Relaxed point defects in ThFe2GeC (Cmcm)

Each is one defect in a periodic cell, named by the atoms that it adds and removes. Nearby atoms may have rearranged, and its site needn't be the most stable one. Unless it was free, the lattice is the bulk crystal's, which may come from another functional.

One C vacancy (C15Fe32Ge16Th16), relaxed in r2SCAN:
79
Lattice="7.5905 0 -7.3233 -15.1809 0 0 0 11.1149 0" pbc="T T T"
Fe -5.743 3.709 -6.921
Fe -1.891 3.722 -6.918
Fe 1.891 3.722 -6.918
Fe 5.743 3.709 -6.921
Fe -7.59 9.148 -6.942
Fe -3.81 9.283 -6.925
Fe 0 9.275 -6.929
Fe 3.81 9.283 -6.925
Th -9.513 0.504 -5.452
Th -5.668 0.504 -5.452
Th -1.898 0.506 -5.503
Th 1.898 0.506 -5.503
Ge -3.803 2.987 -5.51
Ge 0 2.982 -5.48
Ge 3.803 2.987 -5.51
Th -7.59 6.058 -5.485
Th -3.801 6.058 -5.5
Th 0 6.06 -5.492
Th 3.801 6.058 -5.5
Ge -1.901 8.542 -5.507
Ge 1.901 8.542 -5.507
Ge -5.681 8.552 -5.48
Ge 5.681 8.552 -5.48
Ge -7.59 2.96 -5.439
Fe -1.909 3.719 -4.061
Fe 1.909 3.719 -4.061
Fe -7.59 9.287 -4.066
Fe -3.786 9.266 -4.055
Fe 0 9.278 -4.085
Fe 3.786 9.266 -4.055
Fe -9.502 3.719 -4.048
Fe -5.679 3.719 -4.048
C -7.59 0.006 -3.664
C -3.795 0 -3.661
C 3.795 0 -3.661
C -9.496 5.559 -3.658
C -5.685 5.559 -3.658
C -1.905 5.556 -3.665
C 1.905 5.556 -3.665
C 0 11.109 -3.659
Fe -11.376 1.85 -3.267
Fe -3.804 1.85 -3.267
Fe 0 1.829 -3.257
Fe -9.5 7.397 -3.261
Fe -5.681 7.397 -3.261
Fe -1.912 7.397 -3.275
Fe 1.912 7.397 -3.275
Fe -7.59 1.838 -3.237
Ge 0 8.155 -1.883
Th -1.923 10.612 -1.871
Th 1.923 10.612 -1.871
Ge -9.491 2.574 -1.815
Ge -5.69 2.574 -1.815
Ge -1.91 2.564 -1.843
Ge 1.91 2.564 -1.843
Th -11.391 5.058 -1.822
Th -7.59 5.056 -1.831
Th -3.79 5.058 -1.822
Th 0 5.057 -1.837
Ge -11.393 8.129 -1.813
Ge -7.59 8.133 -1.843
Ge -3.788 8.129 -1.813
Th -9.489 10.609 -1.82
Th -5.692 10.609 -1.82
Fe -11.4 1.833 -0.397
Fe -7.59 1.841 -0.393
Fe -3.781 1.833 -0.397
Fe 0 1.967 -0.381
Fe -13.334 7.406 -0.401
Fe -9.482 7.394 -0.404
Fe -5.699 7.394 -0.404
Fe -1.847 7.406 -0.401
C -11.407 0 0
C -7.59 0 0
C -3.774 0 0
C -13.292 5.558 0
C -9.487 5.558 0
C -5.694 5.558 0
C -1.889 5.558 0
